Relaxed crystal structures

Ca2ZnSe3 (Cc), relaxed in r2SCAN+rVV10:
{"group": "Cc", "cell": {"a": 7.162, "b": 12.344, "c": 8.433, "beta": 124.05}, "sites": [["Ca", "4a", 0, -0.0037, 0], ["Ca", "4a", -0.0161, 0.3342, 0.4989], ["Zn", "4a", 0.1196, 0.3247, 0.1776], ["Se", "4a", 0.4908, 0.3327, 0.2465], ["Se", "4a", 0.4756, 0.3337, 0.7331], ["Se", "4a", 0.4976, -0.0096, 0.2401]]}
